Relaxed structures from a DFT study of the fcc Cu(111) / B20 RhSi(001) junction

They can include metastable forms and reference structures, such as a clean host or a free molecule. Learned potentials proposed many of the starting structures, and made any amorphous part.

The stack (74 Cu, 40 Rh and 40 Si atoms), relaxed in r2SCAN under constraints:
154
Lattice="9.2409 0 0 0.1753 9.2376 0 0 0 34" pbc="T T F"
Cu 7.723 0.331 6.5
Cu 0.958 0.946 6.5
Cu 3.434 1.562 6.5
Cu 5.91 2.178 6.5
Cu 8.386 2.794 6.5
Cu 1.621 3.41 6.5
Cu 4.096 4.026 6.5
Cu 6.572 4.641 6.5
Cu 9.048 5.257 6.5
Cu 2.283 5.873 6.5
Cu 4.759 6.489 6.5
Cu 7.235 7.105 6.5
Cu 0.47 7.721 6.5
Cu 2.946 8.337 6.5
Cu 5.422 8.952 6.5
Cu 3.835 0.141 8.544
Cu 6.311 0.757 8.544
Cu 8.787 1.373 8.544
Cu 2.022 1.989 8.544
Cu 4.498 2.605 8.544
Cu 6.974 3.221 8.544
Cu 0.209 3.836 8.544
Cu 2.684 4.452 8.544
Cu 5.16 5.068 8.544
Cu 7.636 5.684 8.544
Cu 0.871 6.3 8.544
Cu 3.347 6.916 8.544
Cu 5.823 7.531 8.544
Cu 8.299 8.147 8.544
Cu 1.534 8.763 8.544
Cu 8.708 6.764 10.542
Cu 2.414 0.553 10.558
Cu 4.906 1.197 10.593
Cu 7.37 1.82 10.559
Cu 0.621 2.419 10.603
Cu 3.079 3.042 10.607
Cu 5.56 3.662 10.614
Cu 8.021 4.285 10.567
Cu 1.289 4.856 10.589
Cu 3.741 5.496 10.593
Cu 6.227 6.108 10.587
Cu 1.936 7.318 10.587
Cu 4.418 7.963 10.584
Cu 6.89 8.595 10.561
Cu 9.37 9.201 10.592
Cu 9.092 5.403 12.507
Cu 7.761 0.443 12.602
Cu 1.033 0.997 12.646
Cu 3.434 1.573 12.57
Cu 8.404 2.908 12.574
Cu 4.822 6.519 12.617
Cu 7.324 7.172 12.567
Cu 0.545 7.795 12.643
Cu 2.983 8.34 12.6
Cu 5.513 9.011 12.623
Cu 6.004 2.242 12.653
Cu 4.127 4.099 12.665
Cu 6.654 4.726 12.734
Cu 2.313 5.872 12.695
Cu 1.673 3.429 12.751
Cu 3.853 0.109 14.544
Cu 4.479 2.517 14.472
Cu 9.276 4.153 14.459
Cu 5.992 7.473 14.544
Cu 8.86 1.58 14.566
Cu 8.318 8.335 14.565
Cu 5.183 5.077 14.729
Cu 0.888 6.383 14.707
Cu 3.381 6.9 14.667
Cu 1.606 8.839 14.728
Cu 6.32 0.779 14.843
Cu 6.953 3.282 14.907
Cu 2.076 2.015 14.968
Cu 2.635 4.454 14.962
Si 8.614 5.501 16.595
Rh 4.765 7.921 16.646
Si 8.446 0.853 16.713
Si 3.871 1.029 16.683
Rh 0.123 3.14 16.657
Rh 4.813 3.276 16.725
Si 3.945 5.607 16.699
Rh 0.253 7.802 16.728
Si 7.136 7.811 16.773
Si 2.465 3.166 17.383
Si 7.089 3.18 17.453
Rh 1.667 5.495 17.537
Rh 6.294 5.615 17.459
Si 2.534 7.782 17.491
Rh 1.557 0.91 17.558
Rh 6.19 0.895 17.571
Si 0.146 2.296 19.016
Si 4.768 2.32 19.021
Rh 3.956 4.628 18.989
Rh 8.538 4.589 18.952
Si 0.207 6.908 19.009
Si 4.908 6.959 18.994
Rh 4.012 9.225 19.002
Rh 8.651 9.204 19.017
Si 6.257 4.643 19.831
Si 1.548 0.002 19.877
Rh 2.484 2.297 19.913
Rh 7.1 2.282 19.913
Si 1.631 4.623 19.853
Rh 2.575 6.891 19.913
Si 6.367 9.211 19.853
Rh 7.209 6.87 19.973
Si 3.887 0.858 21.383
Si 8.505 0.851 21.382
Rh 0.175 3.189 21.364
Rh 4.8 3.189 21.364
Si 3.979 5.478 21.385
Si 8.594 5.467 21.397
Rh 0.28 7.801 21.376
Rh 4.888 7.806 21.374
Si 2.48 3.154 22.249
Si 7.095 3.151 22.25
Rh 1.561 0.878 22.272
Rh 6.179 0.874 22.269
Rh 1.649 5.489 22.271
Rh 6.257 5.483 22.291
Si 2.571 7.767 22.252
Si 7.185 7.769 22.258
Rh 3.937 4.6 23.729
Rh 8.558 4.6 23.729
Rh 4.025 9.219 23.729
Rh 8.645 9.219 23.729
Si 0.146 2.314 23.762
Si 4.767 2.314 23.762
Si 0.234 6.933 23.762
Si 4.854 6.933 23.762
Si 1.55 0.014 24.631
Si 6.17 0.014 24.631
Si 1.638 4.632 24.631
Si 6.258 4.632 24.631
Rh 2.473 2.29 24.657
Rh 7.093 2.29 24.657
Rh 2.56 6.908 24.657
Rh 7.181 6.908 24.657
Si 3.881 0.866 26.139
Si 8.501 0.866 26.139
Rh 0.178 3.199 26.106
Rh 4.798 3.199 26.106
Si 3.969 5.485 26.139
Si 8.589 5.485 26.139
Rh 0.265 7.818 26.106
Rh 4.886 7.818 26.106
Rh 1.555 0.891 27.034
Rh 6.175 0.891 27.034
Si 2.477 3.167 27.008
Si 7.098 3.167 27.008
Rh 1.642 5.51 27.034
Rh 6.263 5.51 27.034
Si 2.565 7.786 27.008
Si 7.185 7.786 27.008

The stack (76 Cu, 40 Rh and 40 Si atoms), relaxed in r2SCAN under constraints:
156
Lattice="9.2409 0 0 0.1753 9.2376 0 0 0 34" pbc="T T F"
Cu 7.723 0.331 6.5
Cu 0.958 0.946 6.5
Cu 3.434 1.562 6.5
Cu 5.91 2.178 6.5
Cu 8.386 2.794 6.5
Cu 1.621 3.41 6.5
Cu 4.096 4.026 6.5
Cu 6.572 4.641 6.5
Cu 9.048 5.257 6.5
Cu 2.283 5.873 6.5
Cu 4.759 6.489 6.5
Cu 7.235 7.105 6.5
Cu 0.47 7.721 6.5
Cu 2.946 8.337 6.5
Cu 5.422 8.952 6.5
Cu 3.835 0.141 8.544
Cu 6.311 0.757 8.544
Cu 8.787 1.373 8.544
Cu 2.022 1.989 8.544
Cu 4.498 2.605 8.544
Cu 6.974 3.221 8.544
Cu 0.209 3.836 8.544
Cu 2.684 4.452 8.544
Cu 5.16 5.068 8.544
Cu 7.636 5.684 8.544
Cu 0.871 6.3 8.544
Cu 3.347 6.916 8.544
Cu 5.823 7.531 8.544
Cu 8.299 8.147 8.544
Cu 1.534 8.763 8.544
Cu 3.089 3.06 10.549
Cu 1.912 7.395 10.539
Cu 2.419 0.58 10.585
Cu 4.909 1.194 10.593
Cu 7.361 1.76 10.593
Cu 0.64 2.425 10.6
Cu 5.639 3.611 10.57
Cu 8.055 4.258 10.572
Cu 1.277 4.873 10.571
Cu 3.766 5.513 10.552
Cu 6.224 6.085 10.626
Cu 8.69 6.736 10.598
Cu 4.396 7.964 10.598
Cu 6.892 8.543 10.589
Cu 9.346 9.201 10.61
Cu 3.456 1.695 12.548
Cu 4.307 4.062 12.48
Cu 2.308 6.032 12.474
Cu 0.987 0.984 12.641
Cu 8.407 2.775 12.551
Cu 9.127 5.315 12.589
Cu 5.503 9.005 12.575
Cu 7.723 0.341 12.701
Cu 1.78 3.522 12.733
Cu 6.733 4.638 12.704
Cu 4.776 6.587 12.673
Cu 7.268 7.119 12.701
Cu 0.524 7.769 12.658
Cu 2.962 8.414 12.684
Cu 5.985 2.198 12.817
Cu 3.306 5.063 14.302
Cu 3.964 0.381 14.426
Cu 0.071 3.784 14.474
Cu 8.746 1.441 14.642
Cu 1.982 1.744 14.713
Cu 4.354 2.849 14.69
Cu 5.578 5.46 14.681
Cu 1.124 6.147 14.656
Cu 8.449 8.175 14.688
Cu 7.898 5.828 14.762
Cu 6.041 7.875 14.757
Cu 1.639 8.621 14.905
Cu 3.643 7.259 15.031
Cu 6.363 0.998 15.097
Cu 6.91 3.423 15.115
Cu 2.071 3.841 15.709
Si 0.645 7.115 16.743
Rh 4.333 0.076 16.787
Rh 8.918 0.17 16.821
Si 0.535 2.416 16.758
Si 5.211 2.394 16.823
Rh 4.325 4.726 16.772
Rh 9.041 4.795 16.813
Si 5.267 6.969 16.827
Si 6.675 4.795 17.382
Si 1.974 0.189 17.536
Si 6.601 0.172 17.572
Rh 7.572 7.056 17.639
Rh 2.897 2.397 17.732
Rh 7.495 2.451 17.673
Rh 2.951 7.093 17.698
Si 2.056 4.873 17.751
Si 4.306 1.022 19.135
Rh 0.59 3.372 19.135
Rh 5.232 3.404 19.099
Si 4.388 5.662 19.137
Si 8.977 5.674 19.138
Rh 0.665 8 19.125
Rh 5.315 7.975 19.132
Si 8.91 1.051 19.151
Rh 6.574 1.077 20.039
Si 2.898 3.344 20.006
Si 7.506 3.363 19.992
Si 2.977 7.983 20.009
Si 7.605 7.964 19.991
Rh 1.949 1.067 20.061
Rh 2.043 5.708 20.066
Rh 6.67 5.698 20.064
Rh 4.27 0.173 21.503
Rh 8.877 0.173 21.506
Si 0.556 2.505 21.525
Si 5.181 2.505 21.514
Rh 4.346 4.785 21.498
Rh 8.97 4.794 21.509
Si 0.637 7.127 21.527
Si 5.265 7.116 21.526
Si 1.965 0.205 22.391
Si 6.584 0.209 22.389
Rh 2.885 2.483 22.408
Rh 7.5 2.486 22.403
Si 2.052 4.824 22.398
Si 6.671 4.825 22.386
Rh 2.972 7.105 22.409
Rh 7.589 7.106 22.412
Si 4.295 1.044 23.898
Si 8.916 1.044 23.898
Rh 0.592 3.377 23.864
Rh 5.212 3.377 23.864
Si 4.383 5.663 23.898
Si 9.003 5.663 23.898
Rh 0.68 7.996 23.864
Rh 5.3 7.996 23.864
Rh 1.969 1.069 24.793
Rh 6.589 1.069 24.793
Si 2.891 3.345 24.767
Si 7.512 3.345 24.767
Rh 2.056 5.688 24.793
Rh 6.677 5.688 24.793
Si 2.979 7.964 24.767
Si 7.6 7.964 24.767
Rh 4.264 0.159 26.241
Rh 8.884 0.159 26.241
Rh 4.351 4.778 26.241
Rh 8.972 4.778 26.241
Si 0.561 2.492 26.275
Si 5.181 2.492 26.275
Si 0.648 7.111 26.275
Si 5.269 7.111 26.275
Si 1.964 0.191 27.143
Si 6.585 0.191 27.143
Si 2.052 4.81 27.143
Si 6.672 4.81 27.143
Rh 2.887 2.467 27.169
Rh 7.507 2.467 27.169
Rh 2.975 7.086 27.169
Rh 7.595 7.086 27.169

One of the parted halves (75 Cu atoms), relaxed in r2SCAN with the first 30 atoms held:
75
Lattice="9.2409 0 0 0.1753 9.2376 0 0 0 34" pbc="T T F"
Cu 7.723 0.331 6.5
Cu 0.958 0.946 6.5
Cu 3.434 1.562 6.5
Cu 5.91 2.178 6.5
Cu 8.386 2.794 6.5
Cu 1.621 3.41 6.5
Cu 4.096 4.026 6.5
Cu 6.572 4.641 6.5
Cu 9.048 5.257 6.5
Cu 2.283 5.873 6.5
Cu 4.759 6.489 6.5
Cu 7.235 7.105 6.5
Cu 0.47 7.721 6.5
Cu 2.946 8.337 6.5
Cu 5.422 8.952 6.5
Cu 3.835 0.141 8.544
Cu 6.311 0.757 8.544
Cu 8.787 1.373 8.544
Cu 2.022 1.989 8.544
Cu 4.498 2.605 8.544
Cu 6.974 3.221 8.544
Cu 0.209 3.836 8.544
Cu 2.684 4.452 8.544
Cu 5.16 5.068 8.544
Cu 7.636 5.684 8.544
Cu 0.871 6.3 8.544
Cu 3.347 6.916 8.544
Cu 5.823 7.531 8.544
Cu 8.299 8.147 8.544
Cu 1.534 8.763 8.544
Cu 2.421 0.571 10.582
Cu 4.899 1.187 10.582
Cu 7.374 1.803 10.583
Cu 0.608 2.419 10.582
Cu 3.085 3.034 10.582
Cu 5.561 3.651 10.582
Cu 8.037 4.267 10.583
Cu 1.272 4.882 10.582
Cu 3.747 5.498 10.582
Cu 6.223 6.114 10.583
Cu 8.699 6.73 10.582
Cu 1.935 7.345 10.582
Cu 4.411 7.962 10.583
Cu 6.886 8.577 10.583
Cu 9.362 9.193 10.582
Cu 7.775 0.386 12.622
Cu 1.009 1.002 12.621
Cu 3.487 1.618 12.622
Cu 5.963 2.235 12.622
Cu 8.437 2.851 12.622
Cu 1.673 3.464 12.62
Cu 4.147 4.081 12.621
Cu 6.625 4.697 12.623
Cu 9.102 5.314 12.622
Cu 2.335 5.928 12.622
Cu 4.812 6.543 12.623
Cu 7.287 7.16 12.623
Cu 0.522 7.775 12.621
Cu 2.998 8.393 12.621
Cu 5.474 9.008 12.622
Cu 3.884 0.195 14.64
Cu 6.36 0.812 14.641
Cu 8.835 1.428 14.641
Cu 2.068 2.043 14.638
Cu 4.547 2.659 14.639
Cu 7.022 3.275 14.642
Cu 0.257 3.891 14.641
Cu 2.732 4.506 14.639
Cu 5.209 5.122 14.641
Cu 7.687 5.738 14.643
Cu 0.921 6.355 14.64
Cu 3.396 6.971 14.64
Cu 5.871 7.586 14.64
Cu 8.35 8.203 14.641
Cu 1.582 8.817 14.641

One of the parted halves (40 Rh and 40 Si atoms), relaxed in r2SCAN with the first 32 atoms held:
80
Lattice="9.2409 0 0 0.1753 9.2376 0 0 0 34" pbc="T T F"
Si 1.527 0.1 23.795
Si 6.148 0.1 23.795
Rh 0.698 2.386 23.761
Rh 5.318 2.386 23.761
Si 1.615 4.719 23.795
Si 6.235 4.719 23.795
Rh 0.785 7.005 23.761
Rh 5.406 7.005 23.761
Rh 3.854 0.075 24.689
Rh 8.474 0.075 24.689
Si 3.019 2.418 24.663
Si 7.639 2.418 24.663
Rh 3.941 4.694 24.689
Rh 8.562 4.694 24.689
Si 3.106 7.037 24.663
Si 7.727 7.037 24.663
Rh 1.559 0.985 26.138
Rh 6.179 0.985 26.138
Rh 1.646 5.604 26.138
Rh 6.267 5.604 26.138
Si 0.729 3.271 26.172
Si 5.349 3.271 26.172
Si 0.817 7.89 26.172
Si 5.437 7.89 26.172
Si 3.858 0.953 27.04
Si 8.479 0.953 27.04
Si 3.946 5.572 27.04
Si 8.566 5.572 27.04
Rh 3.023 3.296 27.066
Rh 7.644 3.296 27.066
Rh 3.111 7.914 27.066
Rh 7.731 7.914 27.066
Rh 1.475 0.986 16.749
Rh 6.185 5.606 16.75
Rh 6.094 0.988 16.75
Si 0.749 3.351 16.794
Si 5.37 3.354 16.795
Rh 1.565 5.604 16.75
Si 0.837 7.97 16.795
Si 5.457 7.971 16.795
Si 3.803 0.936 17.458
Si 8.424 0.938 17.458
Si 3.892 5.555 17.458
Si 8.513 5.556 17.454
Rh 3.051 3.281 17.593
Rh 7.671 3.283 17.593
Rh 3.138 7.901 17.594
Rh 7.758 7.902 17.593
Si 1.527 0.106 19.029
Si 6.147 0.106 19.029
Si 1.615 4.724 19.029
Si 6.236 4.725 19.029
Rh 0.697 2.401 19.06
Rh 5.317 2.402 19.061
Rh 0.784 7.02 19.061
Rh 5.405 7.02 19.061
Rh 3.854 0.087 19.932
Rh 8.474 0.087 19.932
Si 3.015 2.415 19.909
Si 7.636 2.416 19.908
Rh 3.942 4.706 19.932
Rh 8.562 4.706 19.933
Si 3.103 7.034 19.909
Si 7.723 7.034 19.909
Rh 1.556 0.961 21.409
Rh 6.176 0.962 21.408
Si 0.732 3.262 21.42
Si 5.352 3.261 21.42
Rh 1.644 5.58 21.409
Rh 6.263 5.58 21.41
Si 0.819 7.88 21.42
Si 5.44 7.88 21.42
Si 3.859 0.936 22.286
Si 8.479 0.936 22.287
Rh 3.031 3.276 22.299
Rh 7.652 3.277 22.299
Si 3.947 5.555 22.287
Si 8.567 5.555 22.286
Rh 3.119 7.895 22.299
Rh 7.739 7.895 22.299
